Relaxed structures: F-43m ZnSe(110) on Pm-3m KMgH3(110)

1 cell of ZnSe(110) on 1 of KMgH3(110), with [1-10] along [001]; the film is strained by −0.4% and −0.4% in the plane and +0.4% along its normal. The learned potential PET-MAD placed the film on the substrate, for up to three pairs of terminations. DFT then relaxed up to 6 Å on each side of the interface, with the rest of the substrate held and the rest of the film rigid, and the same atoms of each slab alone.

The interface (21 H, 7 K, 7 Mg, 10 Se and 10 Zn atoms), relaxed in r2SCAN+rVV10:
55
Lattice="3.9735 0 0 0 5.6194 0 0 0 53.76" pbc="T T F"
H 1.985 4.112 7.405
K 3.972 5.52 8.428
H 3.97 2.632 8.754
Mg 1.986 2.913 8.767
H 1.984 1.316 9.944
H 1.984 4.159 10.181
Mg 1.986 5.608 11.44
H 3.972 0.005 11.458
K 3.972 2.779 11.479
H 1.987 1.405 12.86
H 1.987 4.215 12.86
K 0 0 14.265
H 0 2.81 14.265
Mg 1.987 2.81 14.265
H 1.987 1.405 15.67
H 1.987 4.215 15.67
H 0 0 17.075
Mg 1.987 0 17.075
K 0 2.81 17.075
H 1.987 1.405 18.479
H 1.987 4.215 18.479
K 0 0 19.884
H 0 2.81 19.884
Mg 1.987 2.81 19.884
H 1.986 1.418 21.312
H 1.987 4.225 21.266
H 3.973 0.014 22.689
K 3.973 2.809 22.653
Mg 1.986 5.611 22.712
H 1.986 4.197 24.018
H 1.986 1.296 24.227
H 3.973 2.833 25.233
Mg 1.986 2.837 25.376
K 3.973 5.5 25.654
H 1.988 4.101 26.806
Se 0.004 1.812 28.133
Zn 1.991 3.244 28.276
Zn 0.004 0.503 30.173
Se 1.991 4.696 30.195
Se 0.004 1.874 32.189
Zn 1.991 3.282 32.194
Zn 0.002 0.475 34.191
Se 1.989 4.68 34.191
Se 0.002 1.871 36.194
Zn 1.989 3.285 36.194
Zn 0.002 0.475 38.198
Se 1.989 4.68 38.198
Se 0.002 1.871 40.202
Zn 1.989 3.285 40.202
Zn 0.004 0.463 42.177
Se 1.99 4.662 42.223
Se 0.002 1.874 44.181
Zn 1.991 3.296 44.285
Zn 3.973 0.061 45.731
Se 1.987 4.551 46.366

The strained slab of F-43m ZnSe(110) alone (10 Se and 10 Zn atoms), relaxed in r2SCAN+rVV10:
20
Lattice="3.9735 0 0 0 5.6194 0 0 0 32" pbc="T T F"
Se 3.972 1.735 6.83
Zn 1.984 2.865 7.465
Zn 0.002 0.48 8.91
Se 1.987 4.677 9.016
Se 0.001 1.845 10.974
Zn 1.989 3.265 11.018
Zn 0.001 0.469 12.995
Se 1.987 4.674 12.995
Se 0 1.864 14.998
Zn 1.987 3.279 14.998
Zn 0.001 0.469 17.002
Se 1.987 4.674 17.002
Se 0 1.864 19.005
Zn 1.987 3.279 19.005
Zn 0.002 0.457 20.98
Se 1.988 4.656 21.026
Se 0.001 1.868 22.985
Zn 1.989 3.29 23.089
Zn 3.971 0.055 24.535
Se 1.986 4.545 25.17
